Relaxed surfaces of Ba2CdZnTe4 (I-42m)

Miller indices refer to the conventional cell with roughly a = 8.2 Å, c = 7.8 Å. A slab's termination, or an adsorbate's site, needn't be the most stable one. Unless it was free, the lattice is the bulk crystal's, which may come from another functional.

A (211) slab (8 Ba, 4 Cd, 16 Te and 4 Zn atoms), relaxed in r2SCAN+rVV10 with the first 16 atoms held:
32
Lattice="6.9476 0 0 -0.6769 11.1859 0 0 0 27.3836" pbc="T T F"
Zn 0 3.017 11.21
Ba -0.338 8.61 11.21
Te 4.251 2.696 11.405
Te 3.074 8.975 11.99
Te 0.984 5.362 12.181
Te 0.729 0.775 12.572
Cd 4.857 0.294 12.864
Ba 4.519 5.887 12.864
Ba 2.429 3.164 14.519
Zn 2.09 8.757 14.519
Te 6.342 8.435 14.714
Te 5.841 3.529 15.3
Te 3.074 11.102 15.491
Te 2.819 6.515 15.881
Ba 0.338 0.441 16.174
Cd 0 6.034 16.174
Ba 4.763 3.103 8.096
Te 1.291 8.153 8.092
Te 1.14 3.197 8.605
Zn 3.786 8.553 8.592
Te 4.995 10.829 8.649
Te 4.841 6.247 9.308
Cd 1.974 5.803 9.509
Ba 2.345 0.13 9.58
Ba 4.663 8.876 17.84
Zn 4.938 3.254 17.856
Te 2.213 2.946 17.954
Te 1.217 9.255 18.839
Cd 3.163 0.487 18.878
Te 5.717 5.695 18.864
Te 5.81 1.127 19.232
Ba 2.153 5.959 19.295

A (100) slab (6 Ba, 3 Cd, 12 Te and 3 Zn atoms), relaxed in r2SCAN+rVV10:
24
Lattice="7.6216 0 0 0 8.2155 0 0 0 26.9121" pbc="T T F"
Te 2.04 1.624 7.847
Te 5.582 6.592 7.847
Cd 0 0 9.017
Zn 3.811 0 9.122
Ba 0 4.108 9.454
Ba 3.811 4.108 9.551
Te 5.645 1.421 10.66
Te 1.977 6.794 10.66
Te 1.793 2.634 12.064
Te 5.829 5.582 12.064
Ba 0 0 13.456
Ba 3.811 0 13.456
Zn 0 4.108 13.456
Cd 3.811 4.108 13.456
Te 5.829 2.634 14.848
Te 1.793 5.582 14.848
Te 1.977 1.421 16.252
Te 5.645 6.794 16.252
Ba 3.811 4.108 17.361
Ba 0 4.108 17.458
Zn 3.811 0 17.79
Cd 0 0 17.895
Te 5.582 1.624 19.065
Te 2.04 6.592 19.065

A (101) slab (6 Ba, 3 Cd, 12 Te and 3 Zn atoms), relaxed in r2SCAN+rVV10 with the first 8 atoms held:
24
Lattice="6.9476 0 0 -2.0902 6.6257 0 0 0 30.5923" pbc="T T F"
Te 1.484 2.209 13.487
Zn 4.18 2.029 13.817
Ba -0.338 5.341 13.817
Te 3.074 6.137 14.147
Te 5.164 3.103 16.117
Cd 6.271 0.496 16.611
Ba 1.752 3.809 16.611
Te 2.142 0.225 17.105
Te 4.428 5.326 7.778
Ba 4.379 1.95 8.161
Te 0.967 2.506 8.548
Zn -0.26 4.788 8.797
Te 1.043 6.191 10.586
Ba 6.602 0.229 10.96
Cd 2.087 3.523 11.007
Te 4.898 3.273 11.494
Te 3.588 5.787 19.098
Ba 3.871 2.28 19.444
Zn -0.667 5.611 19.425
Te 0.268 3.041 19.697
Te 2.412 0.109 21.705
Cd 1.684 4.299 21.736
Ba 6.036 0.567 22.305
Te 4.121 3.774 22.791

A (312) slab (10 Ba, 5 Cd, 20 Te and 5 Zn atoms), relaxed in r2SCAN+rVV10 with the first 14 atoms held:
40
Lattice="6.9476 0 0 1.4134 17.2464 0 0 0 26.5329" pbc="T T F"
Te 4.251 3.636 11.373
Te 0.984 6.402 11.623
Ba 4.519 7.048 12.193
Ba 1.752 15.671 12.193
Te 0.729 1.975 12.887
Te 5.164 16.179 12.889
Cd 4.857 1.559 13.266
Zn 2.09 10.182 13.266
Te 6.342 9.904 13.52
Te 3.074 12.67 13.77
Ba 2.429 4.693 14.34
Ba 6.609 13.316 14.34
Te 5.841 5.201 15.036
Te 2.819 8.243 15.034
Ba 4.849 3.391 8.043
Te 1.201 3.514 8.504
Te 4.891 6.767 8.54
Te 5.698 0.093 9.236
Te 3.388 14.617 9.204
Cd 2.449 5.885 9.321
Zn 5.889 15.085 9.652
Ba 6.653 9.611 10.033
Ba 2.396 0.706 10.09
Te 3.064 9.869 10.761
Te 6.907 12.936 10.763
Cd 4.03 12.57 11.039
Zn 6.981 3.893 11.14
Cd 6.922 7.84 15.389
Zn 4.307 16.432 15.474
Te 1.57 16.201 15.626
Te 3.765 1.724 15.915
Ba 0.235 2.185 16.51
Ba 4.611 11.022 16.506
Cd 2.452 13.921 16.956
Zn 4.474 5.977 17.116
Te 5.123 14.559 17.215
Te 1.197 11.515 17.433
Te 2.234 5.044 17.868
Te 5.649 8.098 18.124
Ba 2.083 8.329 18.475

A (301) slab (8 Ba, 4 Cd, 16 Te and 4 Zn atoms), relaxed in r2SCAN+rVV10 with the first 14 atoms held:
32
Lattice="8.2155 0 0 -4.1077 12.148 0 0 0 26.2576" pbc="T T F"
Ba 0 7.753 11.158
Cd 4.108 7.753 11.158
Te 2.659 1.99 11.69
Te -2.659 10.142 11.839
Ba 0 4.167 12.447
Zn 4.108 4.167 12.447
Te 1.448 10.34 13.054
Te 2.659 6.344 13.203
Ba 0 0.581 13.735
Cd 4.108 0.581 13.735
Te -1.448 6.965 14.267
Te 5.556 2.969 14.416
Zn 0 9.142 15.024
Ba 4.108 9.142 15.024
Te 1.667 0.216 7.845
Ba 3.993 3.193 8.702
Cd 0.547 2.443 9.036
Te 2.567 9.115 9.103
Te 1.291 5.061 9.158
Zn 4.114 11.197 9.721
Ba 0.051 11.397 10.013
Te 6.709 1.344 10.547
Te 5.612 5.412 10.548
Te 1.48 3.264 15.739
Te -1.469 11.27 15.741
Ba 4.011 5.512 16.221
Cd -0.046 5.719 16.512
Zn -0.594 2.35 17.046
Te 1.532 7.993 17.029
Te 2.892 12.024 16.951
Ba 4.208 1.528 17.463
Te 6.444 4.259 18.362
